Relaxed surfaces of BaCo2Si2 (I4/mmm)

Miller indices refer to the conventional cell with roughly a = 3.9 Å, c = 11.4 Å. A slab's termination, or an adsorbate's site, needn't be the most stable one. Unless it was free, the lattice is the bulk crystal's, which may come from another functional.

A (001) slab (6 Ba, 12 Co and 12 Si atoms), relaxed in r2SCAN:
30
Lattice="5.5146 0 0 0 5.5146 0 0 0 34.2244" pbc="T T F"
Ba 0 0 8.146
Si 2.757 0 9.879
Si 0 2.757 9.878
Co 1.384 1.384 10.978
Co 4.131 1.384 10.978
Co 1.384 4.13 10.978
Co 4.131 4.13 10.978
Si 0 0 12.046
Si 2.757 2.757 12.054
Ba 2.757 0 14.036
Ba 0 2.757 14.036
Si 0 0 16.043
Si 2.757 2.757 16.035
Co 1.38 1.379 17.112
Co 4.134 1.379 17.112
Co 1.38 4.136 17.112
Co 4.134 4.136 17.112
Si 2.757 0 18.189
Si 0 2.757 18.181
Ba 0 0 20.189
Ba 2.757 2.757 20.189
Si 2.757 0 22.17
Si 0 2.757 22.178
Co 1.384 1.373 23.246
Co 4.131 1.373 23.246
Co 1.384 4.142 23.246
Co 4.131 4.142 23.246
Si 0 0 24.346
Si 2.757 2.757 24.346
Ba 0 2.757 26.078

A (103) slab (6 Ba, 12 Co and 12 Si atoms), relaxed in r2SCAN:
30
Lattice="3.8994 0 0 -1.9497 8.4812 0 0 0 31.3303" pbc="T T F"
Co 1.95 2.406 8.285
Ba 1.95 6.028 8.546
Si 1.95 0.265 8.635
Si 0 3.203 8.687
Co 0 1.025 9.407
Co 0 8.035 10.743
Si 0 5.881 11.324
Si 0 0.313 11.508
Ba 1.95 3.106 11.458
Co 1.95 6.643 12.092
Co 0 5.306 13.499
Si 0 3.202 14.219
Si 1.95 6.086 14.243
Ba 1.95 0.408 14.272
Co 1.95 3.978 14.958
Co 0 2.64 16.372
Si 0 0.532 17.087
Si 1.95 3.417 17.111
Ba 0 6.21 17.058
Co 1.95 1.312 17.831
Co 1.95 8.457 19.239
Si 1.95 6.305 19.822
Ba 0 3.513 19.872
Si 1.95 0.738 20.006
Co 0 7.064 20.587
Co 1.95 5.593 21.923
Si 1.95 3.416 22.644
Si 0 6.354 22.695
Ba 0 0.59 22.784
Co 0 4.212 23.045

A (105) slab (12 Ba, 24 Co and 24 Si atoms), relaxed in r2SCAN:
60
Lattice="7.7989 0 0 -1.9497 11.5218 0 0 0 28.2711" pbc="T T F"
Ba -0.001 0.343 8.018
Si 1.979 2.791 8.669
Si 5.821 2.796 8.673
Co 1.961 4.947 8.78
Co 5.838 4.952 8.785
Si 0.002 5.632 9.336
Si 3.897 5.605 9.454
Co 3.899 3.346 9.597
Co 0.001 3.361 9.55
Ba 1.953 8.358 9.963
Ba 5.846 8.281 10.085
Si -0.003 10.945 10.539
Si 3.903 10.945 10.539
Co 1.959 1.648 10.554
Co 5.84 1.649 10.555
Si 0.001 2.201 11.447
Si 3.899 2.201 11.479
Co 1.95 11.504 11.51
Co 5.85 11.502 11.514
Ba 1.936 4.916 12.099
Ba 5.862 4.908 12.108
Co 0.002 9.861 12.521
Co 3.897 9.854 12.518
Si 0.007 7.636 12.682
Si 3.892 7.629 12.68
Si 1.951 10.416 13.437
Si 5.847 10.407 13.44
Co 1.951 8.2 13.614
Co 5.848 8.192 13.606
Ba 1.936 1.626 14.134
Ba 5.863 1.622 14.137
Co 0.002 6.577 14.665
Co 3.898 6.569 14.657
Si 0.002 4.363 14.832
Si 3.898 4.353 14.834
Si 1.957 7.141 15.591
Si 5.842 7.133 15.589
Co 1.952 4.916 15.753
Co 5.847 4.909 15.751
Ba -0.013 9.862 16.163
Ba 3.913 9.854 16.172
Si -0.001 1.047 16.824
Si 3.9 1.047 16.792
Co 0 3.268 16.757
Co 3.899 3.265 16.761
Co 1.958 1.599 17.716
Co 5.84 1.599 17.717
Si 1.946 3.825 17.732
Si 5.852 3.825 17.732
Ba 0.003 6.489 18.186
Ba 3.896 6.412 18.308
Co 1.95 11.424 18.675
Co 5.848 11.409 18.721
Si 1.952 9.165 18.817
Si 5.847 9.137 18.935
Co 0.011 9.818 19.486
Co 3.888 9.823 19.491
Si 1.978 0.452 19.598
Si 5.82 0.457 19.602
Ba 0.001 2.905 20.253

A (219) slab (10 Ba, 20 Co and 20 Si atoms), relaxed in r2SCAN:
50
Lattice="8.7194 0 0 -2.6158 9.9649 0 0 0 26.0103" pbc="T T F"
Ba 1.82 2.422 8.194
Si 1.002 5.929 8.297
Co -0.715 7.241 8.257
Si 0.122 9.21 8.265
Co 1.861 7.95 8.727
Si 6.031 7.395 9.129
Si 7.808 0.716 9.233
Ba 6.973 3.992 9.205
Co 4.252 8.674 9.188
Co -1.737 9.39 9.515
Co 3.528 0.118 10.129
Si 4.369 2.175 10.283
Ba 3.505 5.432 10.368
Si 2.609 8.703 10.622
Co 6.09 0.803 10.654
Co -0.018 1.529 11.119
Si 0.866 3.561 11.332
Si 1.734 0.202 11.432
Ba -0.038 6.858 11.385
Co 2.618 2.23 11.677
Co 5.226 2.893 12.224
Si 6.115 4.929 12.392
Ba 5.302 8.216 12.413
Si 6.978 1.553 12.538
Co -0.862 3.586 12.75
Co 1.734 4.302 13.261
Si 2.613 6.335 13.472
Si 3.476 2.959 13.619
Ba 1.674 9.637 13.598
Co 4.366 4.996 13.786
Co 6.974 5.658 14.333
Ba 0.91 1.03 14.625
Si -0.862 7.686 14.578
Si 0.006 4.328 14.678
Co 0.89 6.359 14.892
Co 3.501 7.085 15.356
Si 4.366 9.15 15.388
Ba 6.086 2.456 15.643
Si 5.223 5.714 15.727
Co 6.063 7.771 15.881
Co -0.007 8.463 16.495
Ba 2.618 3.896 16.805
Si 1.783 7.172 16.777
Co 2.723 9.179 16.823
Si 3.56 0.493 16.881
Co 5.115 9.903 17.283
Si -0.13 1.959 17.713
Si -1.866 8.643 17.746
Co 1.587 0.647 17.753
Ba -0.948 5.466 17.816
